Relaxed structures from a DFT study of an N vacancy near the interface of Si3N4 on the polar faces of GaN

They can include metastable forms and reference structures, such as a clean host or a free molecule. Learned potentials proposed many of the starting structures, and made any amorphous part.

A periodic cell (Ga150H42N291Si100, charge -1), relaxed in HSE06:
583
Lattice="11.0371 11.4701 0 -11.9201 11.4701 0 -0.2932 -0.2245 23.9293" pbc="T T T"
H -4.24 10.302 0.025
H 7.242 10.3 0.021
N -1.757 12.705 0.446
N 9.721 12.704 0.445
N -0.413 18.104 0.539
N 0.011 6.598 0.637
N -2.296 4.396 0.692
N -2.739 15.881 0.684
N 0.761 3.566 0.841
N -0.945 9.627 0.804
N -7.17 11.091 0.775
N 4.302 11.089 0.769
N -4.925 13.44 0.824
N 6.551 13.435 0.822
N -8.077 14.187 0.843
N 3.4 14.191 0.834
N 0.321 15.041 0.834
N -5.794 16.455 0.761
N 5.694 16.455 0.764
N 1.725 20.329 0.837
N -1.383 21.108 0.79
N 3.049 5.778 0.908
N -3.173 7.358 0.937
N -6.213 8.081 0.9
N 5.263 8.079 0.901
N 2.158 8.849 0.858
N -10.232 11.902 0.866
N 1.241 11.902 0.865
N 2.615 17.249 0.888
N -3.617 18.83 0.928
N -4.061 10.405 1.012
N 7.416 10.403 1.008
Ga -3.178 13.971 1.25
Ga 8.298 13.97 1.249
Ga -2.247 10.971 1.318
Ga 9.23 10.976 1.314
Ga -1.788 19.312 1.35
Ga 0.405 1.684 1.356
Ga -0.536 4.858 1.444
Ga 4.749 6.263 1.421
Ga 1.773 7.027 1.402
Ga -1.349 7.834 1.385
Ga 0.838 10.178 1.394
Ga -5.389 11.743 1.45
Ga 6.084 11.739 1.446
Ga 2.935 12.375 1.444
Ga -0.039 13.154 1.359
Ga -6.229 14.648 1.41
Ga 5.251 14.648 1.406
Ga -0.97 16.348 1.412
Ga 4.315 17.733 1.414
Ga 1.338 18.502 1.366
Ga 0.398 21.653 1.394
Ga 2.578 4.08 1.472
Ga -3.628 5.56 1.459
Ga -7.561 9.341 1.491
Ga 3.908 9.338 1.485
Ga -8.541 12.372 1.452
Ga 2.141 15.554 1.465
Ga -4.079 17.034 1.455
Ga -4.478 8.615 1.561
Ga 6.996 8.617 1.561
N 0.353 1.739 3.339
N -1.378 7.847 3.34
N -2.26 10.94 3.302
N 9.217 10.937 3.297
N -0.088 13.215 3.339
N -3.122 13.977 3.272
N 8.353 13.973 3.273
N -0.954 16.304 3.336
N -1.816 19.316 3.313
N 2.568 3.996 3.417
N -0.516 4.822 3.363
N -3.604 5.549 3.384
N 4.816 6.317 3.393
N 1.689 7.086 3.383
N -7.57 9.365 3.412
N 3.907 9.364 3.41
N 0.811 10.123 3.371
N -5.388 11.666 3.405
N 6.089 11.663 3.401
N -8.443 12.416 3.406
N 3.034 12.419 3.4
N -6.267 14.733 3.373
N 5.21 14.732 3.369
N 2.126 15.471 3.408
N -4.046 17.02 3.378
N 4.374 17.788 3.387
N 1.248 18.56 3.353
N 0.371 21.59 3.367
N -4.478 8.613 3.467
N 7.001 8.612 3.465
Ga 0.801 3.503 4.006
Ga -2.273 4.263 3.99
Ga 3.025 5.801 3.987
Ga -0.056 6.595 4.03
Ga -3.133 7.333 4.025
Ga 2.121 8.863 4.027
Ga -0.95 9.649 3.985
Ga -4.023 10.428 4.008
Ga 7.454 10.427 4.006
Ga -10.238 11.92 3.982
Ga 1.24 11.923 3.981
Ga -1.829 12.708 3.993
Ga 9.648 12.706 3.99
Ga -4.907 13.467 3.955
Ga 6.568 13.465 3.952
Ga -8.019 14.202 4.03
Ga 3.459 14.203 4.026
Ga 0.359 14.981 3.997
Ga -2.71 15.739 3.98
Ga -5.817 16.5 4.023
Ga 5.66 16.499 4.02
Ga 2.582 17.276 3.977
Ga -0.495 18.071 4.016
Ga -3.571 18.804 4.016
Ga 1.68 20.331 4.022
Ga -1.393 21.116 3.976
Ga -6.251 8.084 4.058
Ga 5.226 8.085 4.057
Ga -7.134 11.157 4.057
Ga 4.341 11.156 4.053
N -2.268 4.271 5.94
N -0.952 9.648 5.943
N -4.912 13.456 5.93
N 6.563 13.454 5.928
N -2.705 15.744 5.933
N 2.579 17.274 5.946
N -1.394 21.114 5.936
N -1.388 1.219 5.956
N 0.809 3.505 5.96
N 3.023 5.8 5.953
N -0.069 6.579 5.974
N -3.14 7.342 5.965
N -6.254 8.094 5.992
N 5.226 8.094 5.992
N -9.349 8.872 5.971
N 2.13 8.874 5.975
N -4.025 10.413 5.961
N 7.452 10.411 5.958
N -7.135 11.156 6
N 4.341 11.157 5.998
N -10.232 11.923 5.958
N 1.245 11.928 5.958
N -1.828 12.693 5.958
N -8.017 14.209 5.98
N 3.459 14.211 5.977
N 0.366 14.98 5.954
N -5.804 16.5 5.964
N 5.671 16.501 5.962
N -0.509 18.051 5.963
N -3.578 18.811 5.958
Ga 0.378 1.726 6.621
Ga -2.719 2.488 6.584
Ga 2.577 4.019 6.601
Ga -0.501 4.783 6.593
Ga -3.598 5.55 6.566
Ga 4.784 6.297 6.6
Ga 1.713 7.082 6.593
Ga -1.378 7.876 6.603
Ga -4.478 8.625 6.579
Ga 7.002 8.622 6.577
Ga -7.585 9.369 6.613
Ga 3.894 9.369 6.612
Ga -10.671 10.148 6.617
Ga 0.809 10.151 6.619
Ga -2.265 10.911 6.613
Ga 9.214 10.907 6.609
Ga -5.36 11.678 6.6
Ga 6.116 11.676 6.596
Ga -8.474 12.431 6.62
Ga 3.003 12.434 6.62
Ga -0.062 13.201 6.622
Ga -3.158 13.962 6.586
Ga -6.246 14.711 6.592
Ga 5.23 14.711 6.59
Ga 2.135 15.492 6.598
Ga -0.942 16.257 6.592
Ga -4.036 17.02 6.566
Ga 4.341 17.768 6.599
Ga 1.27 18.552 6.593
Ga -1.819 19.345 6.602
N -2.724 2.492 8.535
N -0.488 4.785 8.542
N -3.603 5.563 8.5
N -6.692 6.287 8.546
N 4.79 6.284 8.546
N 1.718 7.085 8.534
N -4.485 8.628 8.521
N 6.995 8.622 8.521
N -3.162 13.966 8.539
N -6.252 14.704 8.543
N 5.224 14.705 8.541
N -0.929 16.258 8.544
N -4.04 17.031 8.503
N 1.275 18.555 8.536
N 0.386 1.721 8.592
N 2.577 4.013 8.557
N -1.372 7.903 8.551
N -7.588 9.354 8.553
N 3.893 9.353 8.551
N -10.665 10.142 8.588
N 0.816 10.147 8.588
N -2.266 10.909 8.572
N 9.211 10.903 8.569
N -5.372 11.664 8.562
N 6.104 11.661 8.557
N -8.474 12.431 8.575
N 3.004 12.434 8.575
N -0.053 13.197 8.595
N 2.135 15.487 8.557
N -1.813 19.37 8.552
Ga -2.277 4.297 9.124
Ga -0.055 6.596 9.132
Ga -3.148 7.352 9.117
Ga -6.245 8.079 9.143
Ga 5.233 8.077 9.142
Ga -2.715 15.768 9.132
Ga -0.496 18.068 9.141
Ga -3.587 18.82 9.123
Ga -1.396 1.222 9.189
Ga 0.832 3.507 9.236
Ga -5.352 5.014 9.159
Ga 3.013 5.795 9.196
Ga -9.346 8.856 9.222
Ga 2.133 8.857 9.219
Ga -4.037 10.396 9.193
Ga 7.44 10.393 9.188
Ga -7.159 11.138 9.18
Ga 4.318 11.137 9.176
Ga -1.834 12.696 9.195
Ga -4.928 13.447 9.192
Ga 6.548 13.445 9.185
Ga -8.022 14.215 9.214
Ga 3.455 14.218 9.215
Ga 0.392 14.983 9.24
Ga -5.793 16.483 9.16
Ga 2.572 17.268 9.201
Ga -0.932 9.678 9.281
Ga -10.214 11.906 9.276
Ga 1.265 11.909 9.281
Ga -1.376 21.145 9.285
N -2.283 4.337 11.044
N -0.06 6.628 11.047
N -3.14 7.374 11.027
N -3.576 18.84 11.037
N -1.421 1.235 11.125
N -5.337 4.979 11.109
N 3.006 5.795 11.137
N -6.231 8.042 11.078
N 5.245 8.038 11.077
N -7.195 11.086 11.115
N 4.278 11.085 11.11
N -1.856 12.71 11.135
N -2.719 15.805 11.056
N -5.777 16.447 11.111
N 2.566 17.271 11.146
N -0.5 18.1 11.06
N 0.827 3.517 11.229
N -9.332 8.828 11.179
N 2.146 8.831 11.173
N -4.049 10.393 11.162
N 7.425 10.386 11.156
N -10.203 11.887 11.25
N -4.925 13.429 11.159
N 6.547 13.426 11.151
N -8.021 14.218 11.166
N 3.454 14.223 11.169
N 0.389 14.996 11.236
N -0.923 9.741 11.309
N 1.276 11.892 11.26
N -1.369 21.206 11.317
Ga -0.518 4.859 11.644
Ga -2.707 2.561 11.687
Ga -3.606 5.623 11.716
Ga -6.678 6.248 11.71
Ga 4.795 6.241 11.708
Ga -1.391 7.892 11.715
Ga -4.478 8.582 11.707
Ga 6.996 8.578 11.706
Ga -5.443 11.626 11.725
Ga 6.032 11.622 11.715
Ga -3.144 14.029 11.702
Ga -0.957 16.333 11.656
Ga -4.048 17.086 11.72
Ga -1.83 19.361 11.735
Ga 0.35 1.699 11.835
Ga 1.675 7.047 11.806
Ga -7.546 9.276 11.751
Ga 3.93 9.273 11.751
Ga -0.086 13.179 11.846
Ga -6.256 14.681 11.782
Ga 5.225 14.683 11.776
Ga 1.234 18.519 11.82
Ga 2.604 4.043 11.915
Ga -2.347 10.995 11.864
Ga 9.122 10.995 11.864
Ga -8.434 12.425 11.86
Ga 3.048 12.427 11.858
Ga 2.166 15.52 11.924
Ga -10.55 10.1 12.008
Ga 0.929 10.098 12.012
H 0.204 1.469 13.372
H -8.208 12.565 13.439
H 3.299 12.581 13.443
H -0.224 12.989 13.389
N -2.543 2.946 13.534
N 5.655 11.469 13.547
N -0.685 5.189 13.564
N -3.392 5.779 13.628
N -6.458 6.095 13.604
N 5.012 6.082 13.602
N -1.485 7.82 13.601
N -4.491 8.277 13.596
N 6.981 8.26 13.593
N -5.805 11.488 13.561
N -2.96 14.412 13.553
N -1.117 16.662 13.59
N -3.83 17.231 13.635
N -1.926 19.275 13.63
N 1.397 7.131 13.715
N -7.416 8.672 13.742
N 4.057 8.664 13.739
N 0.959 18.597 13.742
N 2.948 4.252 13.783
N 2.511 15.747 13.8
N -2.883 11.461 13.946
N 8.573 11.451 13.919
N -6.343 14.592 13.88
N 5.134 14.594 13.869
H -0.024 4.525 13.999
N -9.909 9.807 13.959
N 1.569 9.811 13.961
H -0.451 15.999 14.014
Si -2.325 4.571 14.067
H -7.211 9.605 14.128
H 4.263 9.595 14.128
H 6.105 14.841 14.089
H -5.376 14.855 14.098
Si -2.756 16.033 14.082
Si -0.225 6.83 14.235
Si -3.067 7.42 14.154
Si -5.974 7.603 14.199
Si 5.492 7.59 14.194
Si -3.521 18.873 14.153
Si -0.66 18.3 14.267
H 0.448 2.618 14.419
Si -7.385 16.105 14.365
Si 4.115 16.112 14.359
Si 2.377 8.325 14.479
H -2.15 10.96 14.493
H 9.313 10.967 14.475
H 0.027 14.118 14.476
Si 1.947 19.803 14.483
Si -4.51 11.178 14.631
Si 6.952 11.169 14.616
Si -6.295 12.81 14.605
Si 5.16 12.796 14.584
Si -3.064 13.18 14.721
Si 8.39 13.175 14.691
N 0.539 3.365 15.107
N 0.123 14.87 15.161
Si 2.155 3.893 15.251
Si -10.575 10.587 15.257
Si 0.924 10.596 15.268
N -4.642 12.844 15.294
N 6.815 12.834 15.273
Si 1.745 15.381 15.277
N -10.39 12.262 15.51
N 1.089 12.279 15.509
N -2.283 4.301 15.724
N -0.774 10.626 15.713
N -2.702 15.783 15.747
N -1.239 22.102 15.674
N -8.558 14.21 15.845
N 2.936 14.211 15.847
N -1.386 1.799 15.871
N -0.407 6.769 15.949
N 5.694 7.636 15.903
N -5.771 7.651 15.908
N -2.988 7.877 15.859
N -4.88 10.176 15.937
N 6.584 10.164 15.921
N -7.249 11.941 15.912
N 4.218 11.928 15.907
N -1.799 13.297 15.913
N -3.453 19.32 15.857
N -0.831 18.252 16.016
Si -0.876 3.42 16.136
N -7.248 16.312 16.091
N 4.263 16.304 16.086
N -8.66 8.041 16.17
N 2.8 8.031 16.165
Si -1.292 14.922 16.179
Si -0.098 0.794 16.272
Si -0.526 12.26 16.296
Si -8.894 12.65 16.284
Si 2.587 12.649 16.287
H -2.421 5.081 16.353
N 1.91 5.228 16.354
Si -4.423 8.588 16.448
Si 7.034 8.58 16.438
H -2.867 16.567 16.362
N 1.513 16.725 16.408
Si -1.629 7.572 16.883
Si -7.087 7.933 16.902
Si 4.37 7.913 16.891
N -10.186 10.017 16.897
N 1.355 10.059 16.907
Si -6.192 10.872 16.93
Si 5.271 10.854 16.922
Si -2.114 19.052 16.899
H 5.98 13.52 17.049
Si -7.411 14.83 16.991
Si 4.101 14.814 16.982
H -5.517 13.548 17.076
Si 3.376 5.4 17.189
Si 0.43 5.715 17.167
Si 3.011 16.87 17.205
Si 0.055 17.22 17.158
Si -0.294 10.194 17.332
Si -0.801 21.665 17.298
N -7.224 9.581 17.523
N 4.259 9.556 17.531
N -0.423 4.112 17.574
Si 2.522 9.136 17.639
Si -8.956 9.163 17.6
N -0.847 15.684 17.618
N -6.251 13.841 17.723
N 5.259 13.826 17.706
H -5.107 17.524 17.844
H -4.524 6.094 17.875
N -9.338 12.824 17.927
N 2.164 12.842 17.93
N -1.615 20.382 17.937
N -0.146 0.313 17.996
N -1.029 8.859 17.971
N -0.549 11.788 18.016
N -1.951 6.461 18.108
N 4.029 6.697 18.088
N 7.094 8.768 18.15
N -2.516 17.902 18.092
N 3.63 18.175 18.101
N 3.465 4.018 18.208
N -4.378 8.778 18.158
N -5.073 11.603 18.187
N 6.414 11.588 18.165
N 3.073 15.481 18.203
H -9.894 12.087 18.33
H 1.634 12.097 18.353
N 0.166 18.22 18.588
H -3.193 13.611 18.738
H 8.324 13.653 18.719
Si -3.4 6.045 18.838
Si -3.988 17.468 18.8
Si -4.095 10.369 18.883
Si 7.38 10.363 18.873
Si -9.25 14.197 18.944
Si 2.25 14.212 18.946
Si -1.368 3.926 19.043
Si 5.487 12.763 19.142
N -2.255 13.677 19.119
Si -1.854 15.361 19.055
N -1.805 2.23 19.167
Si -6.035 12.766 19.159
Si -0.518 6.633 19.257
N -9.355 8.847 19.334
N -3.562 15.905 19.348
Si -1.105 0.699 19.423
N -3.061 4.456 19.371
N 2.082 8.842 19.355
Si -1.537 12.147 19.421
Si -1.348 17.988 19.377
N -2.471 10.66 19.473
N 8.988 10.679 19.499
Si -1.804 20.773 19.637
Si -4.937 8.119 19.726
Si 6.497 8.129 19.712
Si -1.331 9.269 19.668
Si 4.209 6.326 19.811
Si 3.856 17.757 19.821
N 4.558 11.428 19.946
Si 1.171 18.739 19.935
N 1.342 3.036 20.01
N -0.421 5.041 19.981
N -6.928 11.395 19.962
N 0.874 14.516 19.968
N -8.06 13.743 20.082
N 3.392 13.784 20.129
N -0.984 16.453 20.078
Si 1.41 7.364 20.227
N -6.527 16.399 20.18
N 5.002 16.392 20.18
N -4.425 18.336 20.249
N 2.481 5.953 20.282
N -3.935 6.872 20.273
N -1.521 7.757 20.325
N -6.554 7.928 20.267
N 4.886 7.949 20.253
N -4.815 9.754 20.324
N 6.649 9.758 20.311
N 5.983 13.977 20.345
N 2.134 17.34 20.27
N -2.022 19.249 20.318
Si -4.338 4.082 20.426
N -5.518 13.972 20.368
Si -4.821 15.54 20.439
N -9.768 11.792 20.517
N 1.717 11.822 20.495
Si 1.148 4.696 20.615
N -0.002 9.918 20.602
Si -9.744 10.066 20.578
Si 1.728 10.099 20.556
Si 0.695 16.139 20.612
N -0.454 21.362 20.581
Si -7.03 14.851 20.749
Si -6.668 9.738 20.802
Si 4.79 9.76 20.787
Si -8.132 12.199 20.801
Si 3.352 12.219 20.798
Si 4.483 14.849 20.754
N -0.469 0.929 21.149
Si 1.146 1.608 21.068
H -0.371 10.707 21.139
N -0.916 12.42 21.142
Si 0.701 13.088 21.05
H -0.81 22.179 21.093
Si -2.709 7.383 21.46
Si -3.229 18.85 21.466
N 0.257 18.836 21.547
H -0.286 19.696 21.494
N 3.156 9.922 21.646
N -8.32 9.884 21.67
H 0.188 8.362 21.923
Si -4.183 10.084 21.919
Si 7.27 10.099 21.909
N 0.776 7.532 21.99
N -3.534 11.755 22.141
N 7.94 11.753 22.148
N -4.102 4.313 22.176
N -4.563 15.792 22.178
N 0.772 4.856 22.337
N 8.202 8.747 22.323
N -3.232 8.752 22.332
N 0.335 16.307 22.322
N -1.906 6.027 22.401
N -5.927 10.147 22.406
N 5.54 10.159 22.392
H -4.347 12.303 22.437
N -7.414 15.106 22.411
N 4.096 15.11 22.414
N -2.376 17.502 22.361
Si -1.659 1.264 22.499
N -1.347 3.037 22.526
H 7.135 12.301 22.468
N -7.836 12.411 22.477
N 3.647 12.422 22.476
Si -2.104 12.734 22.5
N 1.243 13.785 22.539
N -1.798 14.51 22.528
N 1.681 2.306 22.558
H -5.978 6.127 22.574
H 5.472 6.126 22.571
Si -0.61 17.709 22.639
Si -2.495 4.407 22.841
Si -0.158 6.261 22.752
Si -2.954 15.873 22.837
Si 4.061 10.837 22.945
Si -6.146 16.198 22.936
Si 5.363 16.199 22.939
Si 0.386 3.372 23.043
Si -7.409 10.827 22.951
Si 2.999 13.889 23.039
Si -0.058 14.829 23.04
Si -8.492 13.875 23.051
H -1.328 9.37 23.715
H 1.488 20.108 23.747
H -1.745 20.867 23.701
H -6.464 7.91 23.812
H 5.009 7.903 23.812
H 1.871 8.564 23.765
H -3.96 18.764 23.849
H -3.497 7.29 23.855
